Relaxed surfaces of ZrScMgN3 (C2/m)

Miller indices refer to the conventional cell with roughly a = 5.5 Å, b = 9.5 Å, c = 5.6 Å, beta = 109.3°. A slab's termination, or an adsorbate's site, needn't be the most stable one. Unless it was free, the lattice is the bulk crystal's, which may come from another functional.

A (131) slab (10 Mg, 30 N, 10 Sc and 10 Zr atoms), relaxed in r2SCAN:
60
Lattice="7.1056 0 0 2.8276 8.5892 0 0 0 24.0676" pbc="T T F"
N 3.877 1.108 7.533
N 2.471 3.893 7.518
Mg 6.005 0.355 7.62
Zr 1.817 1.791 7.61
N 6.791 2.558 7.583
Sc 4.613 3.195 7.592
Zr 7.519 4.686 7.597
N 5.378 5.338 7.594
Mg 3.183 6.082 7.598
N 8.131 6.769 7.593
Sc 6.084 7.559 7.565
N 3.965 8.288 7.605
N 1.744 1.763 9.738
N 7.446 4.68 9.705
N 6.007 7.478 9.74
Zr 3.896 8.215 9.749
Mg 3.922 1.062 9.776
Sc 6.739 2.497 9.769
N 4.656 3.253 9.77
Mg 2.474 3.938 9.8
Zr 5.298 5.38 9.765
N 3.223 6.126 9.834
Sc 8.158 6.817 9.78
N 6.065 0.331 9.853
Zr 6.028 0.354 12.042
Sc 1.764 1.786 12.034
N 6.719 2.462 12
Zr 4.605 3.218 12.025
Mg 7.458 4.643 12.024
N 5.283 5.327 12.01
Sc 3.177 6.08 12.034
Mg 6.003 7.518 12.044
N 3.863 8.269 12.016
N 3.914 1.11 12.067
N 2.492 3.891 12.052
N 8.178 6.834 12.057
N 4.568 3.241 14.214
N 3.132 6.035 14.234
N 5.977 0.319 14.298
Sc 3.894 1.074 14.298
N 1.784 1.809 14.329
Mg 6.711 2.509 14.291
Zr 2.459 3.946 14.318
N 7.454 4.682 14.328
Sc 5.302 5.344 14.287
Zr 8.162 6.781 14.302
Mg 3.881 8.223 14.268
N 6.015 7.48 14.362
Mg 4.628 3.217 16.447
Sc 6.02 0.377 16.476
N 3.842 1.013 16.484
Zr 1.711 1.781 16.458
N 6.756 2.464 16.535
N 2.39 3.873 16.462
Sc 7.377 4.602 16.503
N 5.329 5.392 16.475
Mg 3.172 6.079 16.47
N 8.083 6.823 16.474
Zr 5.941 7.475 16.471
N 3.884 8.268 16.549

A (10-1) slab (10 Mg, 30 N, 10 Sc and 10 Zr atoms), relaxed in r2SCAN:
60
Lattice="6.3406 0 0 0 9.5792 0 0 0 24.1399" pbc="T T F"
N 4.798 3.214 7.54
N 4.798 6.365 7.54
N 1.517 0 7.569
N 4.82 0 7.614
Mg 3.196 1.581 7.63
Zr 6.314 1.612 7.599
N 1.561 3.2 7.633
Sc 3.253 4.79 7.596
Sc 6.313 4.79 7.614
N 1.561 6.379 7.633
Mg 3.196 7.998 7.63
Zr 6.314 7.967 7.599
N 0.039 1.592 9.709
N 0.039 7.987 9.709
Sc 1.62 0 9.771
Sc 4.764 0 9.811
Zr 1.621 3.184 9.789
Mg 4.784 3.215 9.806
N 0.074 4.79 9.827
N 3.153 4.79 9.775
Zr 1.621 6.395 9.789
Mg 4.784 6.365 9.806
N 3.164 1.581 9.875
N 3.164 7.998 9.875
N 4.763 0 12.046
N 1.646 3.203 12.024
N 1.646 6.376 12.024
N 1.651 0 12.094
Mg 0.037 1.572 12.07
Zr 3.207 1.609 12.07
N 4.769 3.203 12.116
Sc 0.037 4.79 12.07
Sc 3.207 4.79 12.07
N 4.769 6.376 12.116
Mg 0.037 8.007 12.07
Zr 3.207 7.97 12.07
Sc 1.65 0 14.329
N 3.25 1.581 14.265
Mg 1.631 3.215 14.334
N 6.34 4.79 14.313
Mg 1.631 6.365 14.334
N 3.25 7.998 14.265
Sc 4.794 0 14.369
N 0.035 1.592 14.431
Zr 4.793 3.184 14.351
N 3.261 4.79 14.365
Zr 4.793 6.395 14.351
N 0.035 7.987 14.431
N 1.595 0 16.526
Zr 0.101 1.612 16.541
Mg 3.218 1.581 16.509
N 4.854 3.2 16.507
Sc 0.101 4.79 16.526
Sc 3.161 4.79 16.544
N 4.854 6.379 16.507
Zr 0.101 7.967 16.541
Mg 3.218 7.998 16.509
N 4.897 0 16.571
N 1.616 3.214 16.6
N 1.616 6.365 16.6
